Relaxed surfaces of ThMgSc2 (Fm-3m)

Miller indices refer to the conventional cell with roughly a = 7.4 Å. A slab's termination, or an adsorbate's site, needn't be the most stable one. Unless it was free, the lattice is the bulk crystal's, which may come from another functional.

A (110) slab (4 Mg, 8 Sc and 4 Th atoms, net moment 5.3 μB), relaxed in r2SCAN with the first 8 atoms held:
16
Lattice="5.2944 0 0 0 7.4874 0 0 0 23.5616" pbc="T T F"
Mg 2.647 0 10.457
Sc 0 1.872 10.457
Th 2.647 3.744 10.457
Sc 0 5.616 10.457
Th 0 0 13.104
Sc 2.647 1.872 13.104
Mg 0 3.744 13.104
Sc 2.647 5.616 13.104
Sc 2.647 1.85 7.85
Sc 2.647 5.638 7.85
Th 0 0 7.997
Mg 0 3.744 7.991
Mg 2.647 0 15.571
Th 2.647 3.744 15.564
Sc 0 1.894 15.712
Sc 0 5.594 15.712

A (531) slab (18 Mg, 36 Sc and 18 Th atoms, net moment 21 μB), relaxed in r2SCAN with the first 26 atoms held:
72
Lattice="9.1701 0 0 3.0567 18.0838 0 0 0 27.0104" pbc="T T F"
Th 7.642 3.358 11.607
Th 9.17 12.4 11.607
Sc 1.528 4.392 11.923
Sc 3.057 13.434 11.923
Mg 4.585 5.425 12.24
Mg 6.113 14.467 12.24
Sc 7.642 6.458 12.556
Sc 9.17 15.5 12.556
Th 1.528 7.492 12.872
Th 3.057 16.534 12.872
Sc 4.585 8.525 13.189
Sc 6.113 17.567 13.189
Mg 6.113 0.517 13.505
Mg 7.642 9.559 13.505
Sc 9.17 1.55 13.822
Sc 10.699 10.592 13.822
Th 3.057 2.583 14.138
Th 4.585 11.625 14.138
Sc 6.113 3.617 14.454
Sc 7.642 12.659 14.454
Mg 9.17 4.65 14.771
Mg 10.699 13.692 14.771
Sc 3.057 5.683 15.087
Sc 4.585 14.725 15.087
Th 6.113 6.717 15.404
Th 7.642 15.759 15.404
Th 11.962 17.642 7.899
Sc 2.83 0.938 8.45
Sc 4.49 10.39 8.539
Mg 6.179 2.106 8.72
Th 4.375 13.785 8.735
Sc 9.322 2.787 8.827
Mg 7.674 11.249 8.759
Sc 10.946 12.089 9.01
Th 3.032 4.261 9.107
Sc 6.131 5.359 9.522
Sc 7.589 14.382 9.502
Mg 9.284 6.126 9.852
Mg 10.779 15.268 9.917
Sc 3.324 7.431 10.087
Sc 4.838 16.479 10.178
Sc 9.599 9.311 10.415
Th 8.07 17.501 10.43
Th 6.428 8.573 10.527
Sc 7.979 0.357 10.698
Sc 5.889 11.696 11.112
Mg 1.619 1.377 11.184
Sc 4.493 2.433 11.244
Mg 3.127 10.368 11.237
Sc 9.263 7.643 15.767
Mg 2.966 8.699 15.826
Mg 4.515 17.791 15.774
Sc 10.923 16.463 15.898
Sc 5.776 9.718 16.312
Th 7.328 1.502 16.484
Sc 4.156 0.764 16.595
Th 8.741 10.658 16.58
Sc 2.804 11.68 16.832
Sc 1.261 2.644 16.923
Mg 6.033 12.891 17.093
Mg 4.471 3.949 17.158
Sc 7.624 4.716 17.488
Sc 9.223 13.777 17.509
Th 1.553 5.814 17.904
Sc 5.865 16.07 18
Sc 4.433 7.288 18.183
Mg 7.576 7.97 18.29
Th 3.266 14.374 18.276
Mg 9.138 16.91 18.251
Sc 3.152 17.769 18.471
Sc 1.755 9.137 18.561
Th 4.85 10.517 19.111

A (210) slab (14 Mg, 28 Sc and 14 Th atoms, net moment 23.8 μB), relaxed in r2SCAN with the first 20 atoms held:
56
Lattice="7.4874 0 0 0 16.7423 0 0 0 27.3396" pbc="T T F"
Sc 1.872 4.186 11.996
Sc 5.616 4.186 11.996
Sc 1.872 12.557 11.996
Sc 5.616 12.557 11.996
Th 0 1.674 12.833
Mg 3.744 1.674 12.833
Mg 0 10.045 12.833
Th 3.744 10.045 12.833
Sc 1.872 7.534 13.67
Sc 5.616 7.534 13.67
Sc 1.872 15.905 13.67
Sc 5.616 15.905 13.67
Mg 0 5.023 14.507
Th 3.744 5.023 14.507
Th 0 13.394 14.507
Mg 3.744 13.394 14.507
Sc 1.872 2.511 15.344
Sc 5.616 2.511 15.344
Sc 1.872 10.883 15.344
Sc 5.616 10.883 15.344
Th 0 0.443 7.692
Mg 3.744 16.7 8.076
Sc 1.604 14.404 8.694
Sc 5.884 14.404 8.694
Sc 2.024 5.842 8.956
Sc 5.463 5.842 8.956
Th 3.744 3.102 9.531
Mg 0 3.305 9.626
Th 0 11.623 9.646
Mg 3.744 11.778 9.605
Sc 1.724 0.646 10.337
Sc 5.763 0.646 10.337
Sc 1.981 9.032 10.258
Sc 5.506 9.032 10.258
Th 3.744 14.9 10.982
Th 0 6.661 11.32
Mg 0 14.975 11.312
Mg 3.744 6.643 11.38
Mg 0 0.093 16.028
Th 0 8.407 16.019
Mg 3.744 8.425 15.959
Th 3.744 0.168 16.358
Sc 1.724 14.422 17.002
Sc 5.763 14.422 17.002
Sc 1.981 6.036 17.082
Sc 5.506 6.036 17.082
Mg 3.744 3.29 17.734
Th 0 3.446 17.694
Mg 0 11.763 17.713
Th 3.744 11.966 17.808
Sc 2.024 9.226 18.383
Sc 5.463 9.226 18.383
Sc 1.604 0.665 18.646
Sc 5.884 0.665 18.646
Mg 3.744 15.11 19.264
Th 0 14.626 19.648

A (531) slab (9 Mg, 18 Sc and 9 Th atoms, net moment 12.7 μB), relaxed in r2SCAN with the first 14 atoms held:
36
Lattice="9.1701 0 0 -1.5284 9.0419 0 0 0 26.694" pbc="T T F"
Sc 6.113 4.133 11.29
Th 4.585 6.975 11.607
Sc 4.585 0.775 11.923
Mg 3.057 3.617 12.24
Sc 1.528 6.458 12.556
Th 1.528 0.258 12.872
Sc 0 3.1 13.189
Mg 7.642 5.942 13.505
Sc 6.113 8.784 13.822
Th 6.113 2.583 14.138
Sc 4.585 5.425 14.454
Mg 3.057 8.267 14.771
Sc 3.057 2.067 15.087
Th 1.528 4.908 15.404
Th -1.146 8.777 7.878
Sc 7.727 2.605 8.441
Mg 6.108 5.758 8.708
Sc 4.814 8.695 8.823
Th 4.436 2.276 9.148
Sc 2.941 5.191 9.445
Mg 1.514 8.148 9.859
Sc 1.329 1.969 10.084
Th -0.177 5.011 10.359
Sc 7.524 7.78 10.716
Mg 7.556 1.356 11.159
Sc 0.17 7.947 15.745
Mg 0.102 1.504 15.778
Th 6.456 6.897 16.498
Sc 7.758 3.973 16.596
Sc 6.391 0.799 16.841
Mg 4.593 3.725 17.138
Sc 3.31 6.713 17.486
Th 3.335 0.522 18.019
Sc 1.464 3.155 18.048
Mg 0.195 6.296 18.243
Sc 0.098 0.139 18.446

A (331) slab (12 Mg, 24 Sc and 12 Th atoms, net moment 17.2 μB), relaxed in r2SCAN with the first 18 atoms held:
48
Lattice="10.5888 0 0 2.6472 11.5388 0 0 0 25.9264" pbc="T T F"
Sc 2.647 10.324 11.245
Sc 7.942 10.324 11.245
Th 5.294 8.502 11.675
Th 10.589 8.502 11.675
Sc 2.647 6.68 12.104
Sc 7.942 6.68 12.104
Mg 5.294 4.858 12.534
Mg 10.589 4.858 12.534
Sc 2.647 3.037 12.963
Sc 7.942 3.037 12.963
Th 5.294 1.215 13.393
Th 10.589 1.215 13.393
Sc 5.294 10.932 13.822
Sc 10.589 10.932 13.822
Mg 2.647 9.11 14.251
Mg 7.942 9.11 14.251
Sc 5.294 7.288 14.681
Sc 10.589 7.288 14.681
Sc 2.663 1.642 8.29
Th 6.175 0.418 8.391
Th 9.727 0.457 8.399
Sc 10.654 9.379 8.774
Sc 5.335 10.107 8.85
Mg 2.855 7.955 9.291
Mg 7.86 8.062 9.275
Th 7.932 3.378 9.526
Th 2.61 4.621 9.647
Sc 5.578 5.911 9.702
Sc 10.218 5.938 9.703
Sc 5.008 2.559 10.446
Sc 10.861 2.558 10.462
Mg 7.942 0.513 11.07
Mg 2.648 0.579 11.095
Th 2.687 5.362 15.359
Th 7.942 5.555 15.414
Sc 10.475 3.611 15.541
Sc 5.446 3.592 15.552
Mg 7.973 1.729 15.823
Mg 2.645 1.816 15.81
Sc 5.299 0.122 16.41
Sc 2.679 11.522 16.374
Th 5.402 9.669 16.661
Th 10.53 9.745 16.701
Sc 2.656 8.097 17.14
Sc 7.967 7.968 17.392
Mg 5.333 6.176 17.484
Mg 10.582 6.168 17.468
Sc 7.948 4.124 17.885

A (311) slab (10 Mg, 20 Sc and 10 Th atoms, net moment 14.7 μB), relaxed in r2SCAN with the first 14 atoms held:
40
Lattice="5.2944 0 0 0 17.5595 0 0 0 26.9077" pbc="T T F"
Sc 2.647 3.991 11.761
Sc 0 12.771 11.761
Th 2.647 0.798 12.325
Th 0 9.578 12.325
Sc 0 6.385 12.889
Sc 2.647 15.165 12.889
Mg 0 3.193 13.454
Mg 2.647 11.972 13.454
Sc 0 0 14.018
Sc 2.647 8.78 14.018
Th 2.647 5.587 14.583
Th 0 14.367 14.583
Sc 2.647 2.394 15.147
Sc 0 11.174 15.147
Th 0 0.365 8.072
Sc 0 14.604 8.597
Sc 2.647 5.742 8.761
Mg 2.647 2.222 9.187
Mg 0 11.153 9.197
Sc 2.647 16.525 9.566
Th 0 4.314 9.714
Sc 0 7.653 9.718
Th 2.647 13.218 10.151
Sc 2.647 9.943 10.487
Sc 0 1.491 10.911
Mg 0 15.961 11.288
Mg 2.647 7.078 11.433
Mg 2.647 16.867 15.474
Mg 0 7.984 15.62
Sc 0 4.894 15.997
Sc 2.647 14.002 16.421
Th 2.647 10.726 16.757
Th 0 2.071 17.193
Sc 0 16.292 17.189
Sc 2.647 7.42 17.342
Mg 2.647 4.163 17.72
Mg 0 12.792 17.711
Sc 2.647 0.644 18.147
Sc 0 9.341 18.311
Th 0 6.02 18.836

A (210) slab (7 Mg, 14 Sc and 7 Th atoms, net moment 11.2 μB), relaxed in r2SCAN with the first 12 atoms held:
28
Lattice="7.4874 0 0 -3.7437 8.3712 0 0 0 26.5025" pbc="T T F"
Th 0 6.697 11.158
Mg 3.744 6.697 11.158
Sc -1.872 4.186 11.996
Sc 1.872 4.186 11.996
Th 0 1.674 12.833
Mg 3.744 1.674 12.833
Sc -1.872 7.534 13.67
Sc 1.872 7.534 13.67
Mg 0 5.023 14.507
Th 3.744 5.023 14.507
Sc 1.872 2.511 15.344
Sc 5.616 2.511 15.344
Th 0 0.577 7.576
Mg 3.744 0.151 8.024
Sc -2.096 6.191 8.613
Sc 2.096 6.191 8.613
Th 3.744 3.362 9.459
Mg 0 3.505 9.522
Sc 1.712 0.817 10.238
Sc 5.776 0.817 10.238
Mg 0 0.066 15.949
Th 3.744 0.092 16.074
Sc -1.982 6.037 17.053
Sc 1.982 6.037 17.053
Mg 3.744 3.286 17.694
Th 0 3.474 17.723
Sc 1.7 0.777 18.411
Sc 5.788 0.777 18.411

A (311) slab (5 Mg, 10 Sc and 5 Th atoms, net moment 4.7 μB), relaxed in r2SCAN with the first 8 atoms held:
20
Lattice="5.2944 0 0 -2.6472 8.7797 0 0 0 26.3433" pbc="T T F"
Mg 2.647 7.183 11.196
Sc 2.647 3.991 11.761
Th 2.647 0.798 12.325
Sc 0 6.385 12.889
Mg 0 3.193 13.454
Sc 0 0 14.018
Th 2.647 5.587 14.583
Sc 2.647 2.394 15.147
Th 0 0.347 8.1
Sc 2.647 5.803 8.576
Mg 2.647 2.192 9.201
Sc 0 7.685 9.563
Th 0 4.292 9.723
Sc 0 1.491 10.926
Mg 0 8.092 15.473
Sc 0 5.194 16.369
Th 0 1.96 16.815
Sc 2.647 7.404 17.206
Mg 2.647 3.998 17.707
Sc 2.647 0.644 18.154

A (331) slab (12 Mg, 24 Sc and 12 Th atoms, net moment 17.5 μB), relaxed in r2SCAN with the first 18 atoms held:
48
Lattice="10.5888 0 0 2.6472 11.5388 0 0 0 25.9264" pbc="T T F"
Mg 2.647 0.607 11.245
Mg 7.942 0.607 11.245
Sc 2.647 10.324 11.675
Sc 7.942 10.324 11.675
Th 5.294 8.502 12.104
Th 10.589 8.502 12.104
Sc 2.647 6.68 12.534
Sc 7.942 6.68 12.534
Mg 5.294 4.858 12.963
Mg 10.589 4.858 12.963
Sc 2.647 3.037 13.393
Sc 7.942 3.037 13.393
Th 5.294 1.215 13.822
Th 10.589 1.215 13.822
Sc 5.294 10.932 14.251
Sc 10.589 10.932 14.251
Mg 2.647 9.11 14.681
Mg 7.942 9.11 14.681
Mg 5.288 3.526 8.118
Sc 2.429 1.783 8.416
Sc 8.142 1.771 8.416
Th 5.287 0.145 8.617
Th 2.651 11.161 8.698
Sc 5.377 9.763 9.236
Sc 10.5 9.791 9.183
Mg 2.606 7.924 9.696
Mg 7.97 7.915 9.718
Sc 5.289 6.19 9.941
Sc 10.581 5.981 9.952
Th 2.807 4.281 10.486
Th 7.769 4.272 10.497
Sc 10.585 2.414 10.644
Sc 5.288 2.359 10.871
Sc 10.595 7.358 15.056
Sc 5.298 7.303 15.282
Th 2.487 5.436 15.44
Th 8.114 5.445 15.43
Sc 10.594 3.527 15.985
Sc 5.302 3.736 15.975
Mg 2.688 1.793 16.23
Mg 7.913 1.802 16.208
Sc 8.03 11.464 16.743
Sc 13.154 11.493 16.691
Th 5.29 10.095 17.229
Th 10.596 9.572 17.309
Sc 2.865 7.934 17.511
Sc 7.741 7.946 17.51
Mg 10.595 6.191 17.809

A (331) slab (6 Mg, 12 Sc and 6 Th atoms, net moment 7.5 μB), relaxed in r2SCAN with the first 10 atoms held:
24
Lattice="5.2944 0 0 2.6472 11.5388 0 0 0 25.4969" pbc="T T F"
Sc 5.294 2.429 10.816
Mg 2.647 0.607 11.245
Sc 2.647 10.324 11.675
Th 5.294 8.502 12.104
Sc 2.647 6.68 12.534
Mg 5.294 4.858 12.963
Sc 2.647 3.037 13.393
Th 5.294 1.215 13.822
Sc 5.294 10.932 14.251
Mg 2.647 9.11 14.681
Mg 5.396 3.517 8.089
Sc 2.76 1.664 8.351
Th 2.786 11.487 8.721
Sc 5.397 9.74 9.166
Mg 2.727 7.955 9.712
Sc 5.349 6.143 9.991
Th 2.675 4.299 10.339
Th 2.624 5.414 15.227
Sc 5.296 7.255 15.325
Sc 5.295 3.68 16.005
Mg 2.666 1.803 16.232
Sc 0.031 0.008 16.734
Th 5.393 9.907 17.187
Sc 2.684 7.926 17.448

A (221) slab (18 Mg, 36 Sc and 18 Th atoms, net moment 25.8 μB), relaxed in r2SCAN with the first 28 atoms held:
72
Lattice="10.5888 0 0 0 15.8832 0 0 0 26.8511" pbc="T T F"
Sc 0 2.647 11.554
Sc 5.294 2.647 11.554
Sc 2.647 10.589 11.554
Sc 7.942 10.589 11.554
Mg 2.647 0.882 12.178
Mg 7.942 0.882 12.178
Th 0 8.824 12.178
Th 5.294 8.824 12.178
Sc 2.647 7.059 12.802
Sc 7.942 7.059 12.802
Sc 0 15.001 12.802
Sc 5.294 15.001 12.802
Mg 0 5.294 13.426
Mg 5.294 5.294 13.426
Th 2.647 13.236 13.426
Th 7.942 13.236 13.426
Sc 2.647 3.53 14.049
Sc 7.942 3.53 14.049
Sc 0 11.471 14.049
Sc 5.294 11.471 14.049
Th 0 1.765 14.673
Th 5.294 1.765 14.673
Mg 2.647 9.706 14.673
Mg 7.942 9.706 14.673
Sc 2.647 0 15.297
Sc 7.942 0 15.297
Sc 0 7.942 15.297
Sc 5.294 7.942 15.297
Sc 8.122 5.653 8.068
Sc 5.325 13.03 8.287
Th 1.739 11.844 8.517
Th 8.871 11.8 8.521
Mg 5.445 3.47 8.592
Mg 0.001 3.628 8.676
Sc 0.028 9.177 9.003
Sc 8.303 1.471 9.178
Sc 5.31 10.01 9.193
Sc 2.358 1.491 9.274
Th 0.029 14.845 9.34
Th 5.327 0.239 9.55
Mg 2.75 7.946 9.878
Mg 7.901 8.124 9.873
Sc 5.483 6.241 10.262
Sc 2.889 14.154 10.348
Sc 10.442 6.209 10.365
Sc 7.74 14.144 10.352
Th 7.874 4.245 10.643
Th 2.753 4.461 10.648
Mg 0.005 12.264 11.206
Mg 5.301 12.341 11.199
Mg 10.584 14.208 15.645
Mg 5.287 14.131 15.652
Th 7.836 6.128 16.203
Th 2.715 6.343 16.208
Sc 0.146 4.38 16.486
Sc 2.848 12.328 16.499
Sc 7.7 12.318 16.503
Sc 5.106 4.348 16.59
Mg 2.688 2.465 16.978
Mg 7.838 2.642 16.973
Th 5.262 10.35 17.301
Th 10.56 11.627 17.511
Sc 8.231 9.098 17.577
Sc 5.279 0.579 17.658
Sc 2.286 9.118 17.673
Sc 10.561 1.412 17.848
Mg -0.001 6.961 18.175
Mg 5.143 7.118 18.259
Th 8.85 14.628 18.334
Th 1.718 14.672 18.33
Sc 5.264 13.442 18.564
Sc 2.466 4.936 18.783
